Relaxed crystal structures

Rb2Sn(OH)6 (R-3), relaxed in r2SCAN+rVV10:
{"group": "R-3", "cell": {"a": 6.702, "c": 12.769}, "sites": [["Rb", "6c", 0, 0, 0.2896], ["Sn", "3a", 0, 0, 0], ["O", "18f", 0.0475, 0.4692, 0.7602], ["H", "18f", 0.0111, 0.5687, 0.802]]}

Rb2H(OH) (Cm), relaxed in r2SCAN+rVV10:
{"group": "Cm", "cell": {"a": 11.076, "b": 3.907, "c": 4.399, "beta": 85.5}, "sites": [["Rb", "2a", 0.357, 0, 0.25], ["Rb", "2a", 0.6217, 0, 0.7989], ["O", "2a", 0.1111, 0, 0.2924], ["H", "2a", 0.0355, 0, 0.4198], ["H", "2a", 0.8876, 0, 0.7318]]}

Sn3O2(OH)2 (P-421c), relaxed in r2SCAN+rVV10:
{"group": "P-42_1c", "cell": {"a": 7.809, "c": 9.012}, "sites": [["Sn", "4c", 0, 0, 0.2789], ["Sn", "8e", 0.2971, 0.1233, 0.0022], ["O", "8e", 0.1058, 0.2491, 0.1672], ["O", "8e", 0.0788, 0.1869, 0.8774], ["H", "8e", 0.1575, 0.3292, 0.2378]]}

Rb3H2(OH) (Pm), relaxed in r2SCAN+rVV10:
{"group": "Pm", "cell": {"a": 8.725, "b": 3.976, "c": 4.342, "beta": 101.37}, "sites": [["Rb", "1b", 0.159, 0.5, 0.89], ["Rb", "1a", 0.4656, 0, 0.5095], ["Rb", "1b", 0.8208, 0.5, 0.1564], ["O", "1a", 0.1394, 0, 0.3746], ["H", "1a", 0.0426, 0, 0.4527], ["H", "1b", 0.4904, 0.5, 0.0202], ["H", "1a", 0.8383, 0, 0.6503]]}

Rb3H2(OH) (Cmc21), relaxed in r2SCAN+rVV10:
{"group": "Cmc2_1", "cell": {"a": 3.862, "b": 11.129, "c": 13.429}, "sites": [["Rb", "4a", 0, 0.353, 0.083], ["Rb", "4a", 0, 0.398, 0.4302], ["Rb", "4a", 0, 0.366, 0.7536], ["O", "4a", 0, 0.1084, 0.0912], ["H", "4a", 0, 0.0363, 0.1319], ["H", "4a", 0, 0.1392, 0.4206], ["H", "4a", 0, 0.0959, 0.7425]]}

Rb3H2(OH) (P2/m), relaxed in r2SCAN+rVV10:
{"group": "P2/m", "cell": {"a": 8.765, "b": 3.992, "c": 8.687, "beta": 101.37}, "sites": [["Rb", "2n", 0.1677, 0.5, 0.424], ["Rb", "2n", 0.1733, 0.5, 0.9414], ["Rb", "2m", 0.4861, 0, 0.2477], ["O", "2m", 0.1634, 0, 0.1792], ["H", "2m", 0.0612, 0, 0.2064], ["H", "2m", 0.1386, 0, 0.6843], ["H", "1e", 0.5, 0.5, 0], ["H", "1h", 0.5, 0.5, 0.5]]}
